Relaxed surfaces of BaY2Pd3 (Cmcm)

Miller indices refer to the conventional cell with roughly a = 3.9 Å, b = 34.4 Å, c = 4.5 Å. A slab's termination, or an adsorbate's site, needn't be the most stable one. Unless it was free, the lattice is the bulk crystal's, which may come from another functional.

A (010) slab (2 Ba, 6 Pd and 4 Y atoms), relaxed in RPBE:
12
Lattice="3.9317 0 0 0 4.4864 0 0 0 30.0891" pbc="T T F"
Ba 0 1.122 7.728
Pd 1.966 3.365 8.926
Pd 1.966 1.122 10.656
Y 0 3.365 11.165
Y 1.966 1.122 13.556
Pd 0 3.365 14.134
Pd 0 1.122 15.955
Y 1.966 3.365 16.533
Y 0 1.122 18.924
Pd 1.966 3.365 19.433
Pd 1.966 1.122 21.163
Ba 0 3.365 22.361

A (010) slab with O added as an adsorbate (4 Ba, 1 O, 12 Pd and 8 Y atoms), relaxed in RPBE with the first 16 atoms held:
25
Lattice="3.9317 4.4864 0 -3.9317 4.4864 0 0 0 30.0891" pbc="T T F"
Ba 0 1.122 6.478
Ba 0 5.608 6.478
Pd -1.966 3.365 7.676
Pd 1.966 3.365 7.676
Pd -1.966 5.608 9.406
Pd 1.966 5.608 9.406
Y 0 3.365 9.915
Y 0 7.851 9.915
Y -1.966 5.608 12.306
Y 1.966 5.608 12.306
Pd 0 3.365 12.884
Pd 0 7.851 12.884
Pd 0 1.122 14.705
Pd 0 5.608 14.705
Y -1.966 3.365 15.283
Y 1.966 3.365 15.283
Y 0.007 1.108 17.674
Y -0.008 5.594 17.674
Pd -1.966 3.365 18.148
Pd 1.966 3.359 18.136
Pd 1.966 5.52 19.782
Pd -1.966 5.622 19.874
Ba -0.059 3.351 21.334
Ba 0.06 7.837 21.334
O 1.966 6.392 21.808
